Relaxed structures from a DFT study of interstitial Ni at the Si core of the basal 30° Shockley partial in SiC (P63mc)

They can include metastable forms and reference structures, such as a clean host or a free molecule. Learned potentials proposed many of the starting structures, and made any amorphous part.

The defect in the perfect supercell (C448NiSi448, charge +2, net moment 1.8 μB), relaxed in r2SCAN:
897
Lattice="18.6574 -20.1532 -1.5388 18.6574 20.1532 1.5388 0 0 12.3107" pbc="T T T"
Si 17.758 -17.629 0.001
C 17.766 -15.738 0
Si 15.986 -15.113 0
Si 21.319 -15.107 0
C 15.99 -13.227 0
C 21.322 -13.224 0
Si 14.213 -12.596 0
Si 19.543 -12.591 0
Si 24.878 -12.59 0
C 14.215 -10.702 0
C 19.546 -10.7 0
C 24.877 -10.699 0
Si 10.663 -10.082 0
Si 15.991 -10.077 0.001
Si 21.322 -10.074 0.001
Si 26.654 -10.074 0.001
C 10.664 -8.194 -0.001
C 15.993 -8.189 0
C 21.323 -8.188 0
C 26.653 -8.188 0
Si 7.11 -7.57 -0.001
Si 12.441 -7.561 0
Si 17.77 -7.557 0
Si 23.1 -7.556 0.001
Si 28.43 -7.557 0.001
C 7.113 -5.674 -0.001
C 12.443 -5.666 -0.001
C 17.77 -5.663 0
C 23.099 -5.663 0
C 28.429 -5.663 0
Si 5.333 -5.066 -0.006
Si 10.669 -5.047 -0.001
Si 15.995 -5.04 -0.001
Si 21.323 -5.039 0
Si 26.652 -5.039 0
Si 31.98 -5.04 0
C 5.339 -3.173 -0.011
C 10.671 -3.155 -0.002
C 15.995 -3.152 0
C 21.323 -3.151 0
C 26.652 -3.151 0
C 31.981 -3.152 0.001
Si 3.532 -2.576 -0.034
Si 8.901 -2.528 -0.004
Si 14.221 -2.521 -0.001
Si 19.547 -2.52 0
Si 24.875 -2.519 0
Si 30.203 -2.52 0
C 8.902 -0.628 -0.007
C 14.22 -0.626 0
C 19.547 -0.626 0
C 24.875 -0.626 0
C 30.203 -0.626 0.001
C 35.524 -0.626 -0.002
Si 15.998 -0.001 0
Si 21.324 -0.002 0.001
Si 26.651 -0.002 0.001
Si 31.977 -0.001 0.001
C 18.65 -18.263 1.541
C 15.101 -15.74 1.539
C 20.43 -15.729 1.541
Si 18.65 -15.108 1.54
C 13.325 -13.228 1.539
C 18.655 -13.224 1.539
C 23.988 -13.224 1.539
Si 16.877 -12.593 1.539
Si 22.21 -12.59 1.539
C 11.55 -10.704 1.539
C 16.88 -10.7 1.539
C 22.211 -10.699 1.539
Si 13.327 -10.079 1.539
Si 18.657 -10.075 1.539
Si 23.988 -10.074 1.539
C 7.999 -8.195 1.539
C 13.328 -8.191 1.539
C 18.657 -8.188 1.539
C 23.988 -8.188 1.539
C 29.318 -8.188 1.539
Si 9.78 -7.569 1.539
Si 15.105 -7.559 1.539
Si 20.435 -7.556 1.539
Si 25.765 -7.556 1.539
C 9.785 -5.676 1.539
C 15.106 -5.664 1.539
C 20.435 -5.663 1.539
C 25.764 -5.663 1.539
C 31.094 -5.664 1.539
Si 8.012 -5.068 1.538
Si 13.331 -5.042 1.538
Si 18.658 -5.039 1.538
Si 23.987 -5.038 1.538
Si 29.316 -5.039 1.539
C 8.032 -3.183 1.539
C 13.332 -3.153 1.539
C 18.659 -3.151 1.539
C 23.988 -3.151 1.539
C 29.316 -3.151 1.539
Si 6.27 -2.594 1.539
Si 11.559 -2.523 1.538
Si 16.884 -2.52 1.538
Si 22.211 -2.519 1.538
Si 27.539 -2.52 1.539
Si 32.866 -2.521 1.539
Ni 4.5 -0.921 1.539
C 6.335 -0.658 1.54
C 0.847 -0.631 1.539
C 11.558 -0.626 1.539
C 16.883 -0.626 1.539
C 22.211 -0.626 1.539
C 27.539 -0.626 1.539
C 32.866 -0.626 1.54
Si 8.055 0.017 1.538
Si 13.337 -0.001 1.539
Si 18.66 -0.001 1.539
Si 23.987 -0.002 1.54
Si 29.314 -0.001 1.54
Si 34.637 0 1.54
Si 2.538 0.075 1.537
C 2.651 1.916 1.539
C 8.006 1.898 1.538
C 13.331 1.887 1.538
C 18.659 1.887 1.539
C 23.987 1.886 1.539
C 29.316 1.887 1.539
C 34.645 1.888 1.539
Si 4.441 2.529 1.539
Si 9.789 2.529 1.539
Si 15.11 2.519 1.539
Si 20.436 2.518 1.539
Si 25.764 2.518 1.54
Si 31.091 2.519 1.54
C 4.441 4.415 1.539
C 9.778 4.419 1.539
C 15.105 4.413 1.539
C 20.434 4.412 1.539
C 25.764 4.412 1.539
C 31.094 4.412 1.539
Si 8.004 5.05 1.538
Si 13.33 5.039 1.538
Si 18.658 5.036 1.538
Si 23.987 5.035 1.538
Si 29.316 5.036 1.539
C 7.998 6.932 1.539
C 13.328 6.926 1.539
C 18.657 6.924 1.539
C 23.988 6.923 1.539
C 29.318 6.924 1.539
Si 11.552 7.56 1.539
Si 16.881 7.555 1.539
Si 22.211 7.553 1.539
Si 27.541 7.554 1.539
C 16.879 9.45 1.539
C 22.211 9.448 1.539
C 27.542 9.448 1.539
C 11.55 9.453 1.539
Si 13.327 10.076 1.539
Si 18.656 10.071 1.539
Si 23.988 10.068 1.539
C 13.325 11.964 1.539
C 18.655 11.96 1.539
C 23.988 11.959 1.538
Si 15.101 12.594 1.54
Si 20.431 12.584 1.538
C 15.101 14.489 1.539
C 20.43 14.48 1.536
Si 18.652 15.106 1.538
C 18.651 17 1.537
Si 16.87 17.63 1.538
Si 20.416 -17.613 1.552
Si 17.757 -17.629 3.082
C 17.765 -15.737 3.078
Si 15.986 -15.113 3.078
Si 21.317 -15.102 3.081
C 15.99 -13.226 3.078
C 21.321 -13.22 3.079
Si 14.213 -12.596 3.078
Si 19.543 -12.59 3.078
Si 24.878 -12.59 3.078
C 14.215 -10.702 3.078
C 19.545 -10.699 3.078
C 24.877 -10.699 3.078
Si 10.663 -10.082 3.079
Si 15.991 -10.077 3.078
Si 21.322 -10.074 3.078
Si 26.654 -10.074 3.078
C 10.664 -8.194 3.079
C 15.993 -8.189 3.078
C 21.323 -8.188 3.078
C 26.653 -8.188 3.078
Si 7.11 -7.57 3.079
Si 12.441 -7.561 3.079
Si 17.77 -7.557 3.078
Si 23.1 -7.556 3.078
Si 28.43 -7.557 3.078
C 7.113 -5.674 3.078
C 12.443 -5.666 3.078
C 17.77 -5.663 3.078
C 23.099 -5.663 3.078
C 28.429 -5.663 3.078
Si 5.333 -5.067 3.083
Si 10.669 -5.047 3.078
Si 15.995 -5.04 3.077
Si 21.323 -5.039 3.077
Si 26.652 -5.039 3.078
Si 31.98 -5.04 3.078
C 5.339 -3.173 3.089
C 10.671 -3.155 3.079
C 15.995 -3.152 3.078
C 21.323 -3.151 3.078
C 26.652 -3.151 3.078
C 31.98 -3.152 3.078
Si 3.533 -2.576 3.112
Si 8.901 -2.528 3.081
Si 14.221 -2.521 3.078
Si 19.547 -2.52 3.077
Si 24.875 -2.519 3.077
Si 30.203 -2.52 3.078
C 8.901 -0.628 3.083
C 14.22 -0.626 3.078
C 19.547 -0.626 3.078
C 24.875 -0.626 3.078
C 30.203 -0.626 3.078
C 35.524 -0.626 3.081
Si 10.683 0.001 3.08
Si 15.998 -0.001 3.078
Si 21.324 -0.002 3.078
Si 26.651 -0.002 3.079
Si 31.977 -0.001 3.079
Si 37.286 0.003 3.093
C 5.338 1.929 3.094
C 10.668 1.889 3.078
C 15.995 1.887 3.078
C 21.323 1.886 3.078
C 26.651 1.886 3.078
C 31.98 1.887 3.078
Si 7.131 2.541 3.082
Si 12.448 2.522 3.078
Si 17.772 2.518 3.078
Si 23.1 2.517 3.078
Si 28.427 2.518 3.079
Si 33.754 2.52 3.079
C 7.113 4.424 3.078
C 12.441 4.414 3.078
C 17.77 4.412 3.078
C 23.099 4.412 3.078
C 28.429 4.412 3.078
Si 5.332 5.047 3.079
Si 10.667 5.043 3.078
Si 15.994 5.037 3.077
Si 21.323 5.035 3.077
Si 26.652 5.035 3.078
Si 31.98 5.037 3.078
C 10.663 6.928 3.078
C 15.992 6.925 3.078
C 21.322 6.924 3.078
C 26.653 6.924 3.078
Si 8.887 7.563 3.078
Si 14.216 7.558 3.078
Si 19.545 7.554 3.078
Si 24.876 7.553 3.078
Si 30.206 7.555 3.078
C 19.545 9.449 3.078
C 24.877 9.448 3.078
C 8.885 9.454 3.078
C 14.214 9.451 3.078
Si 10.662 10.078 3.078
Si 15.991 10.074 3.078
Si 21.322 10.069 3.078
Si 26.655 10.069 3.078
C 15.99 11.963 3.078
C 21.321 11.959 3.078
Si 12.437 12.595 3.078
Si 17.766 12.591 3.078
Si 23.099 12.584 3.078
C 17.766 14.488 3.078
C 23.098 14.482 3.078
Si 15.987 15.111 3.078
Si 21.315 15.09 3.078
C 15.988 17.001 3.078
C 21.307 16.985 3.078
Si 19.532 17.619 3.078
C 3.512 -0.636 3.155
Si 5.368 0.095 3.228
C 18.651 -18.264 4.618
Si 20.422 -17.622 4.623
C 15.1 -15.739 4.617
C 20.43 -15.733 4.618
Si 18.651 -15.109 4.617
C 13.325 -13.228 4.617
C 18.655 -13.224 4.617
C 23.989 -13.221 4.617
Si 16.877 -12.593 4.617
Si 22.211 -12.589 4.617
C 11.55 -10.704 4.618
C 16.88 -10.701 4.617
C 22.211 -10.698 4.617
Si 13.327 -10.079 4.617
Si 18.657 -10.075 4.617
Si 23.988 -10.073 4.617
C 7.998 -8.193 4.618
C 13.328 -8.19 4.617
C 18.658 -8.188 4.617
C 23.988 -8.187 4.617
C 29.318 -8.188 4.617
Si 9.776 -7.563 4.617
Si 15.105 -7.559 4.617
Si 20.435 -7.556 4.617
Si 25.765 -7.556 4.617
C 9.776 -5.666 4.617
C 15.106 -5.664 4.617
C 20.435 -5.663 4.616
C 25.764 -5.663 4.617
C 31.093 -5.664 4.617
Si 8.001 -5.048 4.617
Si 13.331 -5.042 4.617
Si 18.659 -5.039 4.616
Si 23.987 -5.038 4.616
Si 29.316 -5.039 4.616
C 8.002 -3.153 4.617
C 13.332 -3.152 4.617
C 18.659 -3.151 4.617
C 23.988 -3.151 4.617
C 29.316 -3.151 4.617
Si 6.227 -2.535 4.624
Si 11.559 -2.523 4.618
Si 16.884 -2.52 4.616
Si 22.211 -2.519 4.616
Si 27.539 -2.52 4.617
Si 32.865 -2.521 4.617
C 0.871 -0.626 4.625
C 11.559 -0.626 4.619
C 16.883 -0.626 4.616
C 22.211 -0.626 4.617
C 27.539 -0.626 4.617
C 32.865 -0.626 4.618
Si 8.028 0.004 4.628
Si 13.337 -0.001 4.617
Si 18.661 -0.001 4.617
Si 23.987 -0.002 4.617
Si 29.314 -0.001 4.617
Si 34.636 0 4.621
C 2.659 1.898 4.62
C 8.003 1.89 4.618
C 13.331 1.887 4.617
C 18.659 1.887 4.616
C 23.987 1.886 4.617
C 29.316 1.887 4.617
C 34.643 1.888 4.618
Si 4.433 2.547 4.636
Si 9.785 2.524 4.619
Si 15.109 2.519 4.617
Si 20.436 2.518 4.617
Si 25.764 2.517 4.617
Si 31.091 2.519 4.617
C 4.439 4.428 4.621
C 9.776 4.416 4.617
C 15.106 4.413 4.617
C 20.434 4.412 4.617
C 25.764 4.412 4.617
C 31.093 4.413 4.617
Si 8.002 5.046 4.619
Si 13.33 5.039 4.617
Si 18.658 5.036 4.616
Si 23.987 5.035 4.616
Si 29.316 5.036 4.617
C 7.997 6.93 4.617
C 13.328 6.926 4.617
C 18.657 6.924 4.617
C 23.988 6.923 4.617
C 29.318 6.924 4.617
Si 11.552 7.56 4.617
Si 16.881 7.555 4.616
Si 22.211 7.553 4.616
Si 27.541 7.554 4.617
C 16.879 9.45 4.617
C 22.211 9.448 4.617
C 27.542 9.448 4.617
C 11.55 9.453 4.617
Si 13.327 10.076 4.617
Si 18.656 10.071 4.617
Si 23.988 10.068 4.617
C 13.325 11.964 4.617
C 18.655 11.96 4.617
C 23.988 11.959 4.617
Si 15.101 12.594 4.617
Si 20.431 12.584 4.618
C 15.101 14.489 4.617
C 20.43 14.48 4.62
Si 18.652 15.106 4.618
C 18.651 17 4.619
Si 16.87 17.63 4.618
C 6.248 -0.63 4.658
Si 2.628 0.017 4.65
Si 17.758 -17.629 6.156
C 17.765 -15.737 6.156
Si 15.986 -15.113 6.155
Si 21.32 -15.106 6.155
C 15.99 -13.226 6.156
C 21.322 -13.222 6.155
Si 14.213 -12.596 6.156
Si 19.543 -12.591 6.155
Si 24.879 -12.589 6.155
C 14.215 -10.702 6.156
C 19.546 -10.699 6.156
C 24.877 -10.698 6.156
Si 10.662 -10.081 6.156
Si 15.992 -10.077 6.156
Si 21.322 -10.074 6.156
Si 26.654 -10.074 6.156
C 10.663 -8.191 6.156
C 15.993 -8.189 6.155
C 21.323 -8.187 6.155
C 26.653 -8.187 6.156
Si 7.109 -7.564 6.156
Si 12.441 -7.56 6.156
Si 17.77 -7.557 6.156
Si 23.1 -7.556 6.156
Si 28.43 -7.557 6.156
C 7.108 -5.666 6.155
C 12.441 -5.665 6.155
C 17.771 -5.663 6.155
C 23.1 -5.663 6.155
C 28.429 -5.663 6.156
Si 5.33 -5.049 6.157
Si 10.666 -5.043 6.155
Si 15.995 -5.04 6.155
Si 21.323 -5.039 6.155
Si 26.652 -5.039 6.155
Si 31.98 -5.041 6.155
C 5.329 -3.153 6.157
C 10.667 -3.153 6.156
C 15.996 -3.152 6.155
C 21.323 -3.151 6.155
C 26.652 -3.151 6.156
C 31.98 -3.152 6.156
Si 3.55 -2.528 6.162
Si 8.894 -2.523 6.157
Si 14.221 -2.521 6.155
Si 19.547 -2.52 6.155
Si 24.875 -2.519 6.155
Si 30.202 -2.52 6.156
C 3.55 -0.626 6.159
C 8.898 -0.626 6.161
C 14.221 -0.626 6.155
C 19.547 -0.626 6.155
C 24.875 -0.626 6.156
C 30.202 -0.626 6.156
C 35.527 -0.626 6.158
Si 5.327 0.005 6.179
Si 10.677 0 6.159
Si 15.998 -0.001 6.156
Si 21.324 -0.002 6.156
Si 26.651 -0.002 6.156
Si 31.975 -0.001 6.157
Si 37.296 0.001 6.163
C 5.33 1.891 6.158
C 10.667 1.888 6.156
C 15.995 1.887 6.155
C 21.323 1.886 6.155
C 26.651 1.886 6.156
C 31.979 1.887 6.156
Si 7.112 2.525 6.158
Si 12.446 2.521 6.156
Si 17.773 2.518 6.156
Si 23.1 2.517 6.156
Si 28.427 2.518 6.156
Si 33.753 2.521 6.157
C 7.108 4.417 6.155
C 12.441 4.414 6.155
C 17.77 4.412 6.155
C 23.099 4.412 6.155
C 28.429 4.412 6.156
Si 5.332 5.049 6.158
Si 10.666 5.041 6.156
Si 15.994 5.037 6.155
Si 21.323 5.035 6.155
Si 26.652 5.035 6.155
Si 31.98 5.038 6.156
C 10.663 6.927 6.156
C 15.992 6.925 6.155
C 21.322 6.923 6.155
C 26.653 6.924 6.156
Si 8.887 7.562 6.156
Si 14.216 7.557 6.155
Si 19.545 7.554 6.155
Si 24.876 7.553 6.155
Si 30.206 7.555 6.156
C 19.545 9.448 6.156
C 24.877 9.448 6.156
C 8.885 9.454 6.156
C 14.215 9.451 6.156
Si 10.662 10.078 6.156
Si 15.991 10.074 6.156
Si 21.322 10.068 6.156
Si 26.654 10.07 6.157
C 15.99 11.963 6.156
C 21.321 11.958 6.157
Si 12.437 12.595 6.156
Si 17.766 12.59 6.156
Si 23.099 12.583 6.158
C 17.765 14.487 6.156
C 23.096 14.479 6.159
Si 15.987 15.111 6.156
Si 21.315 15.089 6.164
C 15.987 17.001 6.157
C 21.308 16.978 6.176
Si 19.532 17.627 6.162
C 18.651 -18.264 7.693
Si 20.422 -17.622 7.688
C 15.1 -15.739 7.694
C 20.43 -15.733 7.693
Si 18.651 -15.109 7.693
C 13.325 -13.228 7.695
C 18.655 -13.224 7.694
C 23.989 -13.221 7.693
Si 16.877 -12.593 7.694
Si 22.211 -12.589 7.693
C 11.55 -10.703 7.695
C 16.88 -10.701 7.694
C 22.211 -10.698 7.694
Si 13.327 -10.079 7.695
Si 18.657 -10.075 7.695
Si 23.988 -10.073 7.695
C 7.997 -8.191 7.694
C 13.328 -8.19 7.694
C 18.658 -8.188 7.694
C 23.988 -8.187 7.694
C 29.318 -8.188 7.694
Si 9.775 -7.562 7.694
Si 15.105 -7.559 7.694
Si 20.435 -7.556 7.695
Si 25.765 -7.556 7.695
C 9.774 -5.665 7.694
C 15.106 -5.664 7.694
C 20.435 -5.663 7.694
C 25.764 -5.663 7.694
C 31.093 -5.664 7.695
Si 7.999 -5.044 7.694
Si 13.331 -5.042 7.694
Si 18.659 -5.039 7.694
Si 23.987 -5.038 7.694
Si 29.316 -5.039 7.694
C 7.998 -3.151 7.694
C 13.331 -3.152 7.694
C 18.66 -3.151 7.694
C 23.988 -3.151 7.694
C 29.316 -3.151 7.695
Si 6.222 -2.526 7.694
Si 11.558 -2.522 7.694
Si 16.884 -2.52 7.694
Si 22.211 -2.519 7.694
Si 27.539 -2.52 7.694
Si 32.865 -2.521 7.694
C 0.881 -0.626 7.695
C 6.224 -0.627 7.694
C 11.56 -0.626 7.694
C 16.884 -0.626 7.694
C 22.211 -0.626 7.694
C 27.539 -0.626 7.695
C 32.865 -0.626 7.695
Si 2.652 0.003 7.694
Si 8.006 0.001 7.694
Si 13.337 -0.001 7.694
Si 18.661 -0.001 7.695
Si 23.987 -0.002 7.695
Si 29.314 -0.001 7.695
Si 34.636 0 7.695
C 2.661 1.891 7.694
C 7.999 1.888 7.694
C 13.331 1.887 7.694
C 18.659 1.887 7.694
C 23.987 1.886 7.694
C 29.315 1.887 7.695
C 34.643 1.888 7.695
Si 4.438 2.529 7.694
Si 9.78 2.522 7.694
Si 15.109 2.519 7.694
Si 20.436 2.518 7.695
Si 25.764 2.517 7.695
Si 31.09 2.519 7.695
C 4.441 4.419 7.694
C 9.775 4.415 7.694
C 15.105 4.413 7.694
C 20.435 4.412 7.694
C 25.764 4.412 7.694
C 31.093 4.413 7.695
Si 8 5.043 7.694
Si 13.33 5.039 7.694
Si 18.658 5.036 7.694
Si 23.987 5.035 7.694
Si 29.316 5.036 7.694
C 7.997 6.928 7.694
C 13.328 6.926 7.694
C 18.657 6.924 7.694
C 23.988 6.923 7.694
C 29.318 6.924 7.695
Si 11.552 7.559 7.694
Si 16.881 7.555 7.694
Si 22.211 7.553 7.694
Si 27.541 7.554 7.694
C 16.879 9.45 7.694
C 22.211 9.447 7.694
C 27.542 9.449 7.695
C 11.55 9.452 7.694
Si 13.326 10.076 7.695
Si 18.656 10.07 7.695
Si 23.989 10.069 7.695
C 13.325 11.964 7.694
C 18.654 11.959 7.695
C 23.989 11.959 7.695
Si 15.101 12.593 7.695
Si 20.43 12.584 7.697
C 15.1 14.488 7.695
C 20.428 14.479 7.699
Si 18.651 15.106 7.696
C 18.65 16.998 7.697
Si 16.87 17.631 7.696
Si 17.757 -17.629 9.23
C 17.765 -15.737 9.233
Si 15.986 -15.113 9.233
Si 21.317 -15.102 9.229
C 15.99 -13.226 9.233
C 21.321 -13.22 9.232
Si 14.213 -12.596 9.233
Si 19.543 -12.59 9.233
Si 24.878 -12.59 9.232
C 14.215 -10.702 9.233
C 19.545 -10.699 9.233
C 24.877 -10.699 9.233
Si 10.662 -10.081 9.233
Si 15.992 -10.077 9.233
Si 21.322 -10.074 9.233
Si 26.654 -10.074 9.233
C 10.663 -8.191 9.233
C 15.993 -8.189 9.233
C 21.323 -8.188 9.233
C 26.653 -8.188 9.233
Si 7.109 -7.564 9.233
Si 12.441 -7.56 9.233
Si 17.77 -7.557 9.233
Si 23.1 -7.556 9.233
Si 28.43 -7.557 9.234
C 7.108 -5.666 9.233
C 12.441 -5.665 9.233
C 17.771 -5.663 9.233
C 23.1 -5.663 9.233
C 28.429 -5.663 9.233
Si 5.33 -5.049 9.232
Si 10.666 -5.043 9.232
Si 15.995 -5.04 9.232
Si 21.323 -5.039 9.233
Si 26.652 -5.039 9.233
Si 31.98 -5.041 9.233
C 5.329 -3.153 9.231
C 10.667 -3.153 9.232
C 15.996 -3.152 9.233
C 21.323 -3.151 9.233
C 26.652 -3.151 9.233
C 31.98 -3.152 9.234
Si 3.55 -2.528 9.227
Si 8.894 -2.523 9.23
Si 14.221 -2.521 9.232
Si 19.547 -2.52 9.233
Si 24.875 -2.519 9.233
Si 30.202 -2.52 9.233
C 3.55 -0.626 9.23
C 8.898 -0.626 9.227
C 14.221 -0.626 9.232
C 19.547 -0.626 9.233
C 24.875 -0.626 9.233
C 30.202 -0.626 9.234
C 35.527 -0.626 9.231
Si 5.327 0.005 9.21
Si 10.676 0 9.23
Si 15.998 -0.001 9.233
Si 21.324 -0.002 9.234
Si 26.651 -0.002 9.234
Si 31.976 -0.001 9.234
Si 37.296 0.001 9.226
C 5.33 1.891 9.23
C 10.667 1.888 9.232
C 15.995 1.887 9.233
C 21.323 1.886 9.233
C 26.651 1.886 9.233
C 31.979 1.887 9.233
Si 7.112 2.526 9.23
Si 12.446 2.521 9.232
Si 17.773 2.518 9.233
Si 23.1 2.517 9.234
Si 28.427 2.518 9.234
Si 33.753 2.521 9.233
C 7.108 4.417 9.233
C 12.441 4.414 9.232
C 17.77 4.412 9.233
C 23.099 4.412 9.233
C 28.429 4.412 9.233
Si 5.332 5.049 9.23
Si 10.666 5.041 9.232
Si 15.994 5.037 9.232
Si 21.323 5.035 9.233
Si 26.652 5.035 9.233
Si 31.98 5.038 9.233
C 10.662 6.927 9.233
C 15.992 6.925 9.233
C 21.322 6.923 9.233
C 26.653 6.924 9.233
Si 8.887 7.562 9.232
Si 14.216 7.557 9.233
Si 19.546 7.554 9.233
Si 24.876 7.553 9.233
Si 30.206 7.556 9.233
C 19.545 9.448 9.233
C 24.877 9.448 9.233
C 8.885 9.454 9.233
C 14.214 9.451 9.233
Si 10.662 10.078 9.233
Si 15.991 10.073 9.234
Si 21.323 10.068 9.234
Si 26.654 10.071 9.234
C 15.989 11.962 9.233
C 21.322 11.957 9.233
Si 12.437 12.595 9.234
Si 17.765 12.59 9.234
Si 23.099 12.587 9.233
C 17.763 14.486 9.233
C 23.097 14.486 9.233
Si 15.986 15.11 9.233
Si 21.318 15.103 9.233
C 15.985 17 9.234
C 21.317 16.998 9.233
Si 19.538 17.629 9.233
C 6.247 -0.63 10.732
Si 2.629 0.018 10.738
C 18.65 -18.263 10.77
Si 20.416 -17.612 10.759
C 15.101 -15.74 10.772
C 20.43 -15.729 10.769
Si 18.65 -15.108 10.771
C 13.326 -13.228 10.772
C 18.655 -13.224 10.772
C 23.988 -13.224 10.772
Si 16.877 -12.593 10.772
Si 22.21 -12.59 10.771
C 11.55 -10.704 10.771
C 16.88 -10.7 10.772
C 22.211 -10.699 10.772
Si 13.327 -10.079 10.772
Si 18.657 -10.075 10.773
Si 23.988 -10.074 10.772
C 7.998 -8.193 10.771
C 13.328 -8.19 10.771
C 18.658 -8.188 10.772
C 23.988 -8.188 10.772
C 29.318 -8.188 10.772
Si 9.776 -7.563 10.772
Si 15.105 -7.559 10.772
Si 20.435 -7.556 10.772
Si 25.765 -7.556 10.772
C 9.776 -5.666 10.771
C 15.106 -5.664 10.771
C 20.435 -5.663 10.772
C 25.764 -5.663 10.772
C 31.093 -5.664 10.772
Si 8.001 -5.048 10.771
Si 13.331 -5.042 10.771
Si 18.659 -5.039 10.771
Si 23.987 -5.038 10.772
Si 29.316 -5.039 10.772
C 8.002 -3.153 10.771
C 13.332 -3.153 10.771
C 18.659 -3.151 10.772
C 23.988 -3.151 10.772
C 29.316 -3.151 10.773
Si 6.226 -2.535 10.765
Si 11.559 -2.523 10.77
Si 16.884 -2.52 10.771
Si 22.211 -2.519 10.772
Si 27.539 -2.52 10.772
Si 32.865 -2.521 10.772
C 0.871 -0.626 10.764
C 11.559 -0.626 10.769
C 16.883 -0.626 10.772
C 22.211 -0.626 10.772
C 27.539 -0.626 10.773
C 32.865 -0.626 10.772
Si 8.028 0.004 10.761
Si 13.338 -0.001 10.771
Si 18.661 -0.001 10.772
Si 23.987 -0.002 10.773
Si 29.314 -0.001 10.773
Si 34.636 0 10.769
C 2.659 1.898 10.768
C 8.003 1.89 10.77
C 13.331 1.887 10.771
C 18.659 1.887 10.772
C 23.987 1.886 10.772
C 29.316 1.887 10.772
C 34.643 1.888 10.771
Si 4.433 2.547 10.752
Si 9.785 2.524 10.769
Si 15.109 2.519 10.772
Si 20.436 2.518 10.772
Si 25.764 2.517 10.773
Si 31.091 2.519 10.773
C 4.439 4.428 10.768
C 9.776 4.416 10.771
C 15.105 4.413 10.771
C 20.434 4.412 10.772
C 25.764 4.412 10.772
C 31.093 4.413 10.772
Si 8.002 5.046 10.769
Si 13.33 5.039 10.771
Si 18.658 5.036 10.771
Si 23.987 5.035 10.772
Si 29.316 5.036 10.772
C 7.997 6.93 10.771
C 13.328 6.926 10.772
C 18.657 6.924 10.772
C 23.988 6.923 10.772
C 29.318 6.924 10.772
Si 11.552 7.56 10.771
Si 16.881 7.555 10.772
Si 22.211 7.553 10.772
Si 27.541 7.554 10.772
C 16.879 9.45 10.772
C 22.211 9.447 10.772
C 27.542 9.449 10.772
C 11.549 9.452 10.772
Si 13.326 10.076 10.772
Si 18.656 10.07 10.772
Si 23.989 10.069 10.772
C 13.325 11.964 10.772
C 18.654 11.96 10.772
C 23.989 11.959 10.771
Si 15.101 12.593 10.772
Si 20.43 12.584 10.77
C 15.1 14.488 10.772
C 20.428 14.479 10.767
Si 18.651 15.106 10.77
C 18.65 16.998 10.77
Si 16.87 17.631 10.771
C 3.51 -0.636 12.235
Si 5.365 0.095 12.16
Si 10.683 0.001 12.308
Si 37.286 0.003 12.297
C 5.338 1.929 12.295
C 10.668 1.889 12.31
C 15.995 1.887 12.31
C 21.323 1.886 12.311
C 26.651 1.886 12.311
C 31.98 1.887 12.311
Si 7.131 2.541 12.306
Si 12.448 2.522 12.31
Si 17.772 2.518 12.311
Si 23.1 2.517 12.311
Si 28.427 2.518 12.312
Si 33.754 2.52 12.311
C 7.112 4.424 12.31
C 12.441 4.414 12.31
C 17.77 4.412 12.311
C 23.099 4.412 12.311
C 28.429 4.412 12.311
Si 5.332 5.047 12.309
Si 10.667 5.043 12.309
Si 15.994 5.037 12.31
Si 21.323 5.035 12.31
Si 26.652 5.035 12.311
Si 31.98 5.037 12.311
C 10.663 6.928 12.31
C 15.992 6.925 12.311
C 21.322 6.923 12.311
C 26.653 6.924 12.311
Si 8.887 7.563 12.31
Si 14.216 7.557 12.31
Si 19.545 7.554 12.31
Si 24.876 7.553 12.31
Si 30.206 7.555 12.31
C 19.545 9.448 12.311
C 24.877 9.448 12.311
C 8.885 9.454 12.311
C 14.214 9.451 12.311
Si 10.662 10.078 12.311
Si 15.991 10.074 12.311
Si 21.322 10.068 12.311
Si 26.654 10.07 12.31
C 15.99 11.963 12.311
C 21.321 11.958 12.31
Si 12.437 12.595 12.311
Si 17.766 12.59 12.311
Si 23.099 12.583 12.309
C 17.765 14.487 12.31
C 23.096 14.479 12.307
Si 15.987 15.111 12.31
Si 21.315 15.089 12.302
C 15.987 17.001 12.31
C 21.308 16.978 12.29
Si 19.532 17.627 12.305
